Relaxed structures: Bi3Cu on amorphous HfO2

The learned potential PET-MAD made the oxide and the electrode by melting and quenching. DFT then relaxed the atoms toward forces of 0.1 eV/Å.

A periodic stack of oxide and electrode (Bi31Cu10Hf42O84), relaxed in r2SCAN:
167
Lattice="10.5 0 0 0 10.5 0 0 0 27.6135" pbc="T T T"
Hf 4.257 5.669 0.009
O 9.214 3.048 0.097
Hf 5.771 0.13 0.273
O 7.296 9.183 0.775
O 1.567 2.168 0.864
Hf 7.253 7.036 0.898
O 0.496 7.728 1.074
O 5.894 5.659 1.427
O 9.324 0.746 1.528
O 3.73 4.278 1.544
O 0.928 4.646 1.523
O 3.505 6.856 1.574
O 2.175 9.944 1.573
O 4.904 9.485 1.714
Hf 0.132 9.629 1.891
O 6.353 1.119 2.068
O 8.837 6.392 2.165
Hf 2.266 3.242 2.446
Hf 0.289 6.243 2.475
Hf 3.39 8.665 2.646
O 6.815 7.657 2.841
Hf 7.128 9.653 2.864
Hf 4.629 5.475 2.968
O 9.135 8.828 2.997
Hf 9.415 1.865 3.299
O 3.275 1.718 3.373
O 1.476 7.664 3.45
O 0.36 0.281 3.582
Hf 5.267 1.722 3.638
O 0.664 2.978 3.684
O 5.561 3.787 3.701
O 2.862 4.711 3.966
O 4.421 7.256 4.018
O 8.171 0.571 4.141
O 8.315 3.366 4.097
Hf 8.391 7.138 4.181
O 5.553 10.277 4.175
O 9.973 5.664 4.312
O 2.772 9.635 4.472
Hf 1.759 1.008 4.944
O 7.559 8.867 5.024
O 6.811 6.079 5.081
O 10.018 8.09 5.444
Hf 1.576 8.217 5.387
O 10.173 1.743 5.498
Hf 6.738 3.95 5.454
Hf 9.968 3.906 5.487
Hf 9.439 10.106 5.541
O 6.051 1.941 5.577
O 2.759 2.443 5.937
Hf 2.855 4.406 5.926
Hf 4.97 7.001 5.895
Hf 6.437 10.26 6.016
O 2.914 6.881 6.198
O 0.988 10.061 6.204
O 4.855 4.916 6.309
O 1.005 4.586 6.522
O 8.354 4.145 6.593
O 5.36 8.755 6.74
O 8.168 10.493 6.957
Bi 8.786 6.265 8.813
Bi 4.131 7.881 9.512
Bi 0.324 0.789 9.672
Bi 0.719 7.905 9.838
Bi 1.193 3.673 10.636
Bi 7.925 1.093 10.826
Bi 7.315 8.135 10.764
Bi 5.531 4.78 10.969
Bi 8.587 4.452 11.276
Bi 3.899 2.216 11.431
Cu 9.61 9.45 11.428
Bi 2.889 6.245 11.822
Cu 9.549 6.957 11.78
Bi 3.549 9.577 11.88
Cu 10.11 2.2 12.151
Cu 1.037 0.224 12.265
Cu 0.996 8.27 12.673
Cu 9.174 0.329 13.377
Bi 5.944 4.815 14.233
Bi 8.189 6.876 14.292
Bi 7.877 2.472 14.405
Bi 3.705 2.62 14.49
Bi 0.567 2.953 14.637
Bi 7.047 9.806 14.65
Bi 0.767 6.308 14.717
Bi 0.602 9.878 14.899
Bi 3.904 6.911 15.044
Bi 3.836 10.065 15.119
Bi 6.654 2.54 17.22
Cu 5.618 5.138 17.18
Bi 7.65 6.911 17.437
Cu 3.328 5.91 17.498
Cu 5.107 7.661 17.587
Bi 0.495 6.679 17.771
Bi 7.042 9.926 17.786
Bi 0.247 3.643 18.042
Bi 3.466 3.365 18.102
Bi 3.975 10.457 18.143
Bi 7.714 4.413 19.173
Bi 3.04 7.729 19.293
Cu 5.255 5.99 19.487
O 6.123 1.6 20.464
O 8.93 0.032 20.777
Hf 4.802 2.954 20.878
O 6.329 9.031 21.089
O 0.628 5.199 21.191
O 8.22 6.637 21.335
O 3.46 4.522 21.409
O 5.48 6.495 21.394
Hf 7.103 0.256 21.531
Hf 1.683 3.596 21.583
O 3.331 1.945 21.719
Hf 0.058 0.042 21.832
O 0.401 2.027 21.943
O 2.033 9.947 22.077
O 5.851 3.948 22.338
Hf 9.759 6.034 22.332
Hf 6.843 7.651 22.364
O 10.379 8.412 22.439
Hf 4.511 5.586 22.857
O 7.826 1.6 22.977
O 9.204 4.13 23
O 5.503 0.471 23.13
Hf 3.559 0.449 23.175
Hf 1.806 8.194 23.208
O 2.745 6.424 23.291
O 7.633 9.474 23.396
Hf 7.362 3.439 23.5
O 1.541 3.628 23.561
O 10.17 0.341 23.734
O 8.469 7.02 23.933
O 3.537 9.037 23.922
O 5.475 7.119 23.973
Hf 10.35 2.436 24.08
O 0.41 6.322 24.062
Hf 9.396 8.876 24.432
O 3.958 4.4 24.474
Hf 6.997 0.584 24.739
O 3.116 1.348 24.874
O 6.047 2.486 24.93
Hf 1.963 5.193 24.901
O 0.988 8.79 24.881
O 7.563 4.705 25.044
O 8.578 2.279 25.218
O 10.449 4.11 25.395
Hf 9.261 5.908 25.542
Hf 4.55 8.196 25.534
O 8.547 10.175 25.734
Hf 4.207 2.851 25.776
O 5.678 9.878 25.885
O 0.595 1.742 26.127
O 3.083 6.699 26.092
O 9.588 7.79 26.19
O 2.61 3.977 26.566
Hf 7.406 3.587 26.701
O 0.738 5.877 26.675
O 2.915 9.193 26.688
Hf 1.143 7.913 26.78
O 5.428 4.035 26.993
O 5.571 7.16 27.011
Hf 9.303 1.012 27.065
O 7.16 1.426 27.079
Hf 2.208 0.518 27.238
Hf 0.632 3.698 27.319
O 8.149 5.551 27.27
O 4.118 1.318 27.371
O 0.317 10 27.41

A periodic stack of oxide and electrode (Bi31Cu10Hf42O84), relaxed in r2SCAN:
167
Lattice="10.5 0 0 0 10.5 0 0 0 27.3307" pbc="T T T"
O 6.879 8.854 0.164
O 9.48 8.121 0.305
Hf 7.832 0.136 0.414
O 4.86 1.292 0.377
O 7.427 2.046 0.815
Hf 2.722 7.551 0.822
O 1.256 5.819 0.872
O 4.048 9.153 0.967
O 4.091 3.535 1.338
O 9.511 10.479 1.613
O 2.562 1.088 1.71
O 9.737 3.311 1.78
O 4.346 6.71 1.813
O 7.113 6.895 1.805
Hf 5.706 8.438 1.837
Hf 0.512 1.484 1.915
O 6.361 4.112 1.907
O 1.551 8.489 2.043
O 6.784 10.157 2.235
Hf 4.331 1.667 2.332
Hf 10.133 8.519 2.288
Hf 0.445 4.906 2.537
O 9.611 6.499 2.619
Hf 7.828 2.992 2.678
Hf 4.47 4.905 2.737
O 1.218 3.019 3.158
O 2.483 5.321 3.31
O 0.742 0.298 3.612
O 3.972 0.202 3.732
O 6.255 1.771 3.685
Hf 7.75 6.622 3.724
O 8.667 8.658 3.798
O 8.864 1.567 3.878
O 3.956 3.049 3.918
O 6.114 8.147 3.946
O 8.39 4.549 3.951
Hf 7.525 0 4.143
O 5.809 5.417 4.262
O 0.723 8.139 4.285
O 0.505 5.135 4.693
Hf 2.313 9.874 4.713
O 3.316 8.024 4.793
Hf 2.136 3.504 4.864
Hf 1.937 6.554 5.215
Hf 10.381 1.11 5.309
Hf 4.672 1.363 5.407
O 2.303 1.588 5.406
O 8.751 6.701 5.549
O 6.175 10.378 5.602
Hf 5.068 8.541 5.657
Hf 9.951 8.419 5.774
O 8.908 10.288 5.76
Hf 9.169 4.664 5.85
O 3.135 5.041 5.897
O 10.404 3.001 5.957
Hf 5.445 4.926 6.163
O 0.858 9.996 6.153
O 3.787 10.096 6.237
O 4.951 2.963 6.48
O 7.351 4.503 6.565
O 5.324 6.908 6.692
O 0.789 7.183 6.666
Bi 7.673 8.749 8.869
Bi 10.123 4.967 9.03
Bi 3.217 10.082 9.321
Bi 10.34 7.792 10.302
Bi 7.592 3.987 10.401
Bi 3.157 7.274 10.647
Cu 5.531 9.459 10.816
Bi 7.938 0.633 10.856
Bi 0.754 0.596 11.069
Bi 4.791 1.528 11.076
Bi 1.534 3.753 11.063
Bi 6.885 7.127 11.19
Cu 3.319 9.75 12.064
Bi 9.398 4.609 12.814
Cu 9.466 7.417 12.793
Cu 9.276 10.016 13.161
Bi 1.614 7.479 13.542
Cu 1.471 10.293 13.599
Bi 3.483 4.235 14.134
Bi 3.939 0.952 14.219
Bi 4.721 7.958 14.173
Bi 7.169 1.159 14.449
Bi 6.626 4.453 14.432
Bi 10.389 1.672 14.585
Bi 7.801 8.193 14.674
Cu 10.447 9.124 15.117
Cu 2.302 8.521 15.949
Bi 10.219 4.927 16.001
Cu 2.292 5.93 15.963
Cu 1.889 0.436 16.065
Cu 1.937 3.133 16.277
Bi 7.415 4.67 17.387
Bi 4.506 7.819 17.386
Bi 7.392 1.165 17.527
Bi 4.101 4.606 17.5
Bi 0.185 7.793 17.534
Bi 4.244 1.417 17.629
Bi 7.594 8.406 17.717
Bi 0.094 1.368 17.8
Bi 1.099 4.438 18.594
Bi 2.386 9.663 18.67
O 2.054 2.591 20.737
O 9.052 2.854 20.696
O 7.157 10.329 20.652
Hf 3.89 1.959 21.022
O 5.862 2.612 21.069
O 4.909 8.04 21.114
O 0.663 0.295 21.35
Hf 7.627 1.577 21.447
O 5.231 5.199 21.42
O 4.059 0.14 21.515
O 2.39 6.061 21.475
O 7.834 6.439 21.528
Hf 0.375 2.25 21.745
Hf 8.695 4.706 21.711
O 0.155 4.543 21.775
Hf 5.746 9.651 21.825
O 10.116 7.655 22.127
Hf 4.1 6.636 22.177
Hf 0.917 6.172 22.735
Hf 0.437 9.45 22.716
O 9.165 1.25 22.829
Hf 5.588 3.92 22.777
O 3.972 2.624 22.929
O 7.63 3.464 22.907
O 2.057 8.177 23.001
O 6.55 0.826 23.056
Hf 8.281 7.441 23.21
O 6.552 8.599 23.419
O 1.19 2.38 23.582
O 9.146 5.573 23.628
O 4.015 4.964 23.701
O 9.211 9.225 23.807
O 6.477 5.432 24.131
O 4.357 7.447 24.192
O 1.606 5.112 24.278
Hf 7.859 1.28 24.541
Hf 2.804 3.364 24.511
O 0.975 10.061 24.634
Hf 2.604 8.307 24.963
O 9.288 2.766 25.096
Hf 8.072 4.389 25.07
O 0.579 7.322 25.056
O 6.717 2.781 25.362
Hf 4.877 5.731 25.415
O 8.107 7.744 25.397
Hf 5.93 8.863 25.39
Hf 0.5 1.661 25.468
O 2.721 1.566 25.558
O 4.071 9.64 25.57
Hf 9.971 8.886 25.733
O 6.814 0.107 25.808
O 4.274 3.895 26.009
O 9.258 0.347 26.056
O 1.19 3.541 26.116
Hf 0.837 5.48 26.197
O 2.907 6.6 26.244
O 9.29 5.456 26.434
O 5.71 7.18 26.506
O 6.775 4.965 26.683
O 1.857 8.983 26.802
Hf 3.002 0.315 27.094
Hf 7.763 6.809 27.189
O 0.933 1.025 27.323
Hf 5.754 3.188 27.317

A periodic stack of oxide and electrode (Bi31Cu10Hf42O84), relaxed in r2SCAN:
167
Lattice="10.5 0 0 0 10.5 0 0 0 27.3656" pbc="T T T"
O 6.134 1.067 0.151
Hf 2.516 10.242 0.208
O 0.835 0.852 0.265
Hf 0.835 4.405 0.386
O 7.558 3.171 0.772
Hf 5.73 9.741 1.001
O 9.374 6.289 1.201
O 6.823 5.66 1.327
O 1.572 6.194 1.336
O 10.019 3.297 1.39
O 4.633 3.016 1.55
Hf 9.906 1.04 1.639
O 4.148 6.373 1.637
O 3.786 0.381 1.728
O 7.121 8.189 1.678
O 9.63 9.44 1.749
O 2.324 3.814 1.774
Hf 6.357 2.048 1.931
O 1.873 9.181 1.907
Hf 0.264 7.774 2.03
Hf 8.429 4.551 2.111
O 7.133 0.176 2.254
O 4.891 8.741 2.65
O 1.151 1.271 2.701
Hf 5.889 6.845 2.751
Hf 3.209 2.223 2.978
Hf 2.889 5.509 3.068
O 7.888 2.713 3.226
Hf 8.131 9.352 3.402
O 2.017 7.429 3.528
Hf 3.163 9.263 3.466
O 5.187 1.633 3.64
O 9.589 5.013 3.723
O 6.904 5.199 3.726
O 9.455 0.519 3.761
O 9.732 7.783 3.83
O 3.917 3.928 4.061
O 7.159 7.782 4.207
O 3.045 0.586 4.334
O 4.46 6.514 4.262
Hf 0.839 0.859 4.645
O 1.669 2.778 4.644
O 1.663 5.322 4.762
Hf 8.395 6.284 4.935
O 7.186 0.068 4.981
Hf 8.139 1.871 5.007
O 1.239 9.402 5.051
Hf 5.045 0.74 5.419
Hf 1.133 7.347 5.376
O 4.572 9.161 5.441
Hf 0.023 4.131 5.528
Hf 6.12 4.392 5.477
O 8.305 4.13 5.734
O 10.003 2.047 5.759
O 6.385 2.402 5.906
Hf 2.962 3.708 6.046
O 10.055 6.247 6.114
Hf 4.65 7.22 6.149
O 6.679 6.213 6.185
O 3.817 1.986 6.418
O 4.479 4.976 6.512
O 2.721 7.262 6.489
O 1.276 3.989 7.044
Bi 8.386 3.782 8.996
Bi 5.454 1.189 9.117
Bi 8.727 6.948 9.074
Bi 4.41 6.992 9.787
Bi 1.12 3.375 10.121
Bi 1.116 7.123 10.21
Bi 4.268 3.725 10.405
Bi 0.699 0.147 10.542
Bi 7.823 0.23 10.84
Bi 3.796 10.007 10.808
Cu 9.883 5.188 11.042
Cu 9.259 2.562 11.338
Bi 7.025 7.512 11.378
Bi 7.168 4.208 11.691
Cu 2.552 1.961 12.388
Bi 0.554 7.475 13.223
Bi 0.314 3.585 13.478
Bi 0.232 0.203 13.691
Bi 4.24 0.105 13.909
Bi 7.411 0.463 14.067
Bi 3.565 7.287 14.056
Bi 3.68 3.786 14.219
Bi 7.345 7.044 14.754
Bi 7.389 3.631 14.935
Cu 1.542 5.48 14.877
Cu 2.206 1.559 14.974
Cu 2.167 9.462 15.324
Cu 8.748 9.183 15.463
Cu 10.053 6.869 15.572
Cu 9.949 4.41 15.979
Cu 0.2 8.857 16.926
Bi 1.871 3.629 17.004
Bi 2.205 7.147 16.965
Bi 4.95 0.626 17.154
Bi 5.444 7.066 17.21
Bi 5.316 3.768 17.35
Bi 1.837 0.47 17.547
Bi 8.951 0.333 17.605
Bi 8.692 6.892 17.761
Bi 8.476 3.436 17.886
Bi 6.61 9.409 18.847
O 3.954 4.543 20.917
O 0.675 6.844 20.86
O 3.833 8.113 20.979
O 0.987 3.189 21.226
O 0.547 10.309 21.178
O 6.349 6.389 21.362
O 9.081 4.819 21.461
O 6.248 2.924 21.644
Hf 0.546 5.038 21.746
Hf 4.21 6.311 21.804
Hf 0.3 8.455 21.882
O 8.807 8.498 21.862
Hf 0.284 1.529 22.068
Hf 7.285 4.692 22.139
O 3.359 1.117 22.229
O 6.1 10.065 22.155
O 8.85 1.562 22.346
Hf 4.273 3.132 22.289
Hf 3.961 9.576 22.314
Hf 7.017 8.099 22.412
O 2.431 5.801 22.797
Hf 6.92 1.386 22.931
O 2.047 9.029 23.07
O 5.16 4.923 23.25
O 4.947 7.742 23.271
O 7.69 6.182 23.617
O 0.232 4.8 23.742
O 5.149 1.945 23.816
O 0.009 7.518 23.806
O 1.104 1.625 23.902
O 7.381 3.551 24.015
O 3.078 3.411 24.078
O 7.075 8.762 24.323
O 4.265 9.995 24.355
Hf 3.225 1.297 24.451
Hf 2.1 5.102 24.652
O 7.468 0.872 24.839
Hf 9.458 6.045 24.853
Hf 1.306 8.637 24.936
O 10.145 10.05 24.948
Hf 6.266 5.024 24.961
O 2.909 7.211 25.219
Hf 5.205 8.436 25.186
O 2.039 10.431 25.546
Hf 8.338 9.719 25.673
Hf 0.214 1.481 25.757
O 9.42 2.943 25.789
O 8.004 5.304 26.13
O 0.575 5.672 26.098
O 5.73 6.65 26.105
O 9.008 7.742 26.07
Hf 7.548 2.414 26.221
O 5.636 3.574 26.187
O 1.596 3.107 26.427
O 3.632 1.434 26.503
O 3.143 5.098 26.589
O 6.694 8.952 26.752
O 1.462 8.366 27.03
O 8.863 0.78 27.051
Hf 3.868 3.266 27.121
O 4.139 8.829 27.15
Hf 3.003 6.996 27.323
Hf 7.579 6.968 27.338

A periodic stack of oxide and electrode (Bi31Cu10Hf42O84), relaxed in r2SCAN:
167
Lattice="10.5 0 0 0 10.5 0 0 0 27.3564" pbc="T T T"
O 9.772 0.865 0.117
Hf 5.936 4.855 0.168
O 9.294 8.837 0.278
O 4.995 0.833 0.354
Hf 3.415 7.547 0.419
Hf 3.486 2.446 0.479
O 1.526 1.891 0.808
Hf 7.619 7.662 0.865
O 9.124 3.361 1.095
O 9.378 6.508 1.213
O 7.476 0.161 1.282
O 1.704 6.88 1.381
O 5.765 3.305 1.615
O 3.451 9.277 1.568
O 4.239 6.136 1.656
O 5.88 8.226 1.846
Hf 7.567 2.208 1.895
O 7.023 5.802 1.87
O 0.965 9.989 1.882
O 3.189 3.851 1.997
Hf 5.342 10.248 1.982
Hf 9.482 9.994 2.161
Hf 9.172 4.958 2.422
O 3.665 1.35 2.451
O 8.339 8.404 2.717
Hf 2.34 5.609 2.806
O 0.567 4.321 2.899
O 9.007 1.18 3.105
O 6.149 1.377 3.236
Hf 5.563 6.424 3.205
Hf 2.467 10.409 3.24
O 7.931 3.591 3.291
Hf 4.548 3.082 3.434
O 4.601 9.931 3.916
O 3.682 6.707 4.106
O 1.383 1.337 4.214
O 10.012 9.512 4.236
O 5.789 4.655 4.266
O 8.785 5.882 4.286
O 1.137 6.339 4.408
O 2.903 4.229 4.46
Hf 1.062 3.238 4.565
O 6.166 7.643 4.724
Hf 8.1 8.241 4.659
O 2.358 9.207 4.977
O 9.641 2.971 5.139
O 7.592 10.087 5.121
Hf 9.172 0.959 5.167
O 4.469 2.175 5.193
Hf 5.787 0.752 5.27
Hf 7.633 3.954 5.252
Hf 4.317 8.484 5.484
O 7.364 2.036 5.801
Hf 2.567 5.89 5.9
Hf 0.554 8.95 5.91
Hf 10.048 5.889 5.981
O 9.305 7.816 6.165
O 1.02 4.458 6.263
O 5.072 9.913 6.545
O 10.329 0.131 6.585
O 8.456 4.959 6.716
O 1.113 7.117 6.797
O 3.851 7.109 6.768
Bi 3.853 4.021 8.397
Bi 6.537 0.162 9.382
Bi 2.017 1.884 9.749
Bi 2.093 6.237 9.795
Bi 6.484 3.938 10.145
Bi 6.154 7.672 10.136
Bi 9.057 6.767 10.5
Bi 0.219 9.343 10.487
Cu 4.471 5.563 10.696
Bi 8.799 1.225 11.061
Bi 4.666 1.498 11.227
Bi 0.543 4.128 11.412
Bi 3.2 8.577 11.485
Cu 6.328 5.795 12.334
Bi 7.763 3.627 13.321
Bi 8.07 7.311 13.708
Bi 4.147 6.508 13.794
Bi 8.092 0.163 14.022
Bi 1.113 2.467 14.058
Bi 0.881 6.319 14.071
Bi 0.861 9.719 14.081
Bi 4.294 3.17 14.23
Bi 4.707 10.295 14.213
Cu 8.917 5.287 15.185
Cu 9.153 2.66 15.334
Cu 6.389 5.192 15.44
Cu 6.651 2.366 15.464
Cu 2.643 0.627 15.715
Cu 0.479 4.294 15.966
Cu 2.601 3.126 16.458
Cu 0.506 1.792 16.735
Bi 5.06 7.369 16.682
Bi 8.232 7.29 17.025
Bi 0.363 9.247 17.125
Bi 1.861 6.533 17.152
Bi 5.255 0.38 17.302
Bi 8.47 0.803 17.364
Bi 5.05 3.749 17.352
Bi 8.472 4.052 17.595
Bi 2.331 0.752 18.408
Bi 1.094 3.933 18.585
O 9.188 1.646 20.066
O 0.368 9.162 20.643
Hf 0.076 0.539 21.004
O 8.132 4.506 21.029
O 6.083 2.603 21.444
Hf 8.093 2.631 21.453
O 1.708 6.284 21.495
O 3.278 4.396 21.622
O 3.842 8.378 21.569
O 5.782 6.09 21.676
O 6.449 9.913 21.703
Hf 3.894 6.436 21.927
Hf 0.234 7.598 21.891
O 8.656 7.807 21.892
O 3.581 1.117 22.087
O 9.049 0.257 22.235
O 10.258 2.94 22.343
Hf 7.681 5.954 22.328
Hf 4.443 2.95 22.425
Hf 1.234 4.419 22.42
Hf 4.632 9.933 22.43
O 9.955 5.72 22.71
O 0.998 0.777 22.827
Hf 7.73 9.276 23.015
O 7.864 2.182 23.502
O 0.963 8.295 23.519
O 2.557 3.14 23.702
O 7.105 7.391 23.826
Hf 9.791 1.439 23.895
O 3.753 6.716 23.928
O 5.037 4.163 23.994
O 7.808 4.791 24.018
Hf 2.485 1.19 24.141
O 3.292 9.797 24.103
O 5.847 9.473 24.18
O 4.793 1.583 24.287
O 1.309 5.129 24.265
O 8.811 10.198 24.669
Hf 6.602 3.075 24.831
Hf 9.718 5.192 24.76
Hf 2.419 8.071 24.777
O 9.754 3.076 25.229
Hf 3.236 4.749 25.3
O 0.758 1.036 25.359
O 9.748 7.046 25.419
Hf 5.889 7.513 25.379
Hf 5.005 0.143 25.745
O 6.829 1.216 25.905
O 3.045 0.847 26.242
O 2.263 6.512 26.21
O 4.211 8.615 26.156
O 4.666 6.064 26.357
O 2.148 3.589 26.534
O 4.609 3.557 26.524
O 7.234 3.837 26.531
Hf 8.195 10.398 26.539
O 1.515 8.748 26.582
O 6.743 8.983 26.623
O 7.054 6.485 26.7
O 10.479 5.029 26.774
Hf 0.15 3.065 27.035
Hf 0.225 7.034 27.119
Hf 1.241 0.164 27.183

A periodic stack of oxide and electrode (Bi31Cu10Hf42O84), relaxed in r2SCAN:
167
Lattice="10.5 0 0 0 10.5 0 0 0 27.5523" pbc="T T T"
Hf 6.26 3.655 0.101
Hf 1.444 1.077 0.287
O 8.146 4.912 0.573
Hf 0.178 8.262 0.627
Hf 8.093 0.826 0.749
O 9.985 1.733 0.804
O 6.132 1.76 1.125
O 1.539 9.749 1.186
O 9.304 9.577 1.332
O 0.195 4.321 1.402
O 1.766 7.325 1.603
O 7.149 6.989 1.708
O 2.668 4.971 1.827
O 4.26 9.268 1.798
O 6.969 9.867 1.911
O 5.978 4.348 2.026
O 9.853 7.043 2.078
O 1.628 1.935 2.206
O 8.181 2.786 2.3
Hf 7.805 5.117 2.626
Hf 10.181 2.791 2.724
Hf 1.053 5.718 2.714
Hf 8.306 8.347 2.768
Hf 2.547 8.781 2.812
O 4.36 1.091 3.143
Hf 5.984 2.578 3.079
Hf 5.56 9.971 3.32
O 9.706 4.71 3.636
Hf 2.649 1.901 3.886
O 1.769 10.322 3.887
O 1.468 3.691 4.133
O 8.056 6.524 4.061
O 6.745 1.077 4.245
O 1.702 7.249 4.152
O 9.694 1.635 4.29
O 4.363 3.229 4.292
O 4.153 8.731 4.252
O 9.405 9.166 4.314
O 6.8 8.704 4.368
O 7.206 3.871 4.461
Hf 0.191 0.062 5.19
Hf 8.954 5.385 5.497
O 1.586 1.626 5.691
Hf 7.938 2.097 5.651
O 5.521 5.837 5.839
Hf 5.002 7.721 5.812
Hf 4.963 3.967 6.014
O 0.495 5.556 6.046
Hf 8.085 8.874 5.988
Hf 1.436 7.376 6.124
Hf 1.188 3.588 6.16
O 9.381 3.494 6.282
O 8.735 0.294 6.369
O 8.889 7.129 6.5
O 0.654 9.111 6.474
O 6.329 2.693 6.693
O 3.056 3.965 6.664
O 3.266 7.504 6.714
O 6.301 8.687 6.895
Bi 7.693 7.214 9.232
Bi 4.214 10.399 9.387
Bi 0.754 2.283 9.461
Bi 8.192 3.069 9.882
Bi 4.799 2.921 10.186
Bi 8.395 10.118 10.243
Bi 1.798 6.727 10.398
Bi 5.069 6.425 10.773
Cu 6.012 9.062 10.779
Bi 1.241 9.918 10.771
Bi 9.37 5.762 11.156
Bi 2.118 3.741 11.514
Cu 3.682 8.819 11.548
Cu 4.979 0.56 11.845
Cu 7.515 7.564 11.998
Bi 6.782 2.628 12.55
Cu 1.953 7.748 13.056
Cu 5.317 8.031 13.317
Bi 7.203 10.042 13.286
Bi 6.69 5.674 13.743
Bi 0.077 9.649 13.986
Bi 3.509 9.99 14.099
Bi 3.56 6.136 14.542
Bi 10.117 6.551 14.472
Bi 3.524 2.895 14.756
Cu 7.554 7.869 14.836
Bi 0.458 2.737 15.441
Bi 7.514 2.175 15.754
Cu 2.292 8.364 16.003
Cu 5.125 8.636 15.973
Cu 4.964 1.033 16.136
Bi 0.439 10.447 17.068
Bi 0.253 7.132 17.426
Bi 7.283 7.454 17.458
Bi 3.849 6.769 17.61
Bi 3.801 3.082 17.825
Bi 6.732 4.306 17.866
Bi 6.759 10.469 17.896
Bi 3.496 10.241 17.951
Bi 0.808 4.121 18.071
Bi 8.864 2.246 18.578
O 7.319 5.141 20.275
O 2.828 1.791 20.917
O 0.568 6.084 21.079
Hf 7.245 6.862 21.204
O 5.292 7.074 21.279
O 8.935 8.043 21.343
O 9.528 3.612 21.394
O 0.127 9.99 21.445
O 7.712 1.425 21.478
O 2.347 8.491 21.496
Hf 2.1 0.064 21.569
Hf 7.579 3.557 21.606
O 5.491 2.839 21.682
O 6.731 9.455 21.679
O 4.193 10.175 21.667
Hf 0.407 7.87 21.797
Hf 0.66 4.397 22.083
Hf 5.872 0.776 22.204
O 2.805 4.716 22.205
Hf 8.611 10.047 22.278
Hf 3.568 2.853 22.386
Hf 4.312 8.308 22.354
O 7.508 5.671 22.748
O 1.348 2.545 22.84
O 4.443 1.459 23.644
O 7.696 3.334 23.625
O 1.955 10.49 23.565
O 9.498 0.906 23.708
O 0.498 7.9 23.809
O 7.011 0.475 23.854
O 0.745 5.279 23.899
O 8.535 8.892 23.907
O 3.131 7.478 23.97
O 4.943 5.619 24.102
O 5.322 8.713 24.097
Hf 2.865 5.345 24.166
Hf 0.661 1.536 24.408
Hf 6.867 5.037 24.549
O 3.16 3.407 24.599
Hf 8.017 1.885 25.038
Hf 1.9 8.973 24.98
O 6.952 7.101 25.147
Hf 7.069 9.284 25.12
Hf 10.209 6.579 25.32
O 9.882 2.729 25.394
O 6.138 3.096 25.495
Hf 4.806 7.199 25.519
Hf 4.403 2.053 25.623
O 8.654 5.222 25.659
O 1.033 0.176 25.972
O 5.604 0.412 26.037
O 3.226 5.914 26.14
O 3.526 8.781 26.232
O 0.984 7.88 26.325
O 8.136 0.136 26.397
O 0.598 5.353 26.622
O 5.936 5.481 26.653
O 9.118 7.645 26.803
O 6.007 8.366 26.949
O 7.978 2.62 27.032
O 1.429 2.934 26.979
O 3.369 0.952 27.15
Hf 9.802 3.822 27.136
O 4.23 3.447 27.265
Hf 7.435 6.709 27.277
Hf 4.629 9.879 27.441
Hf 2.529 4.556 27.49
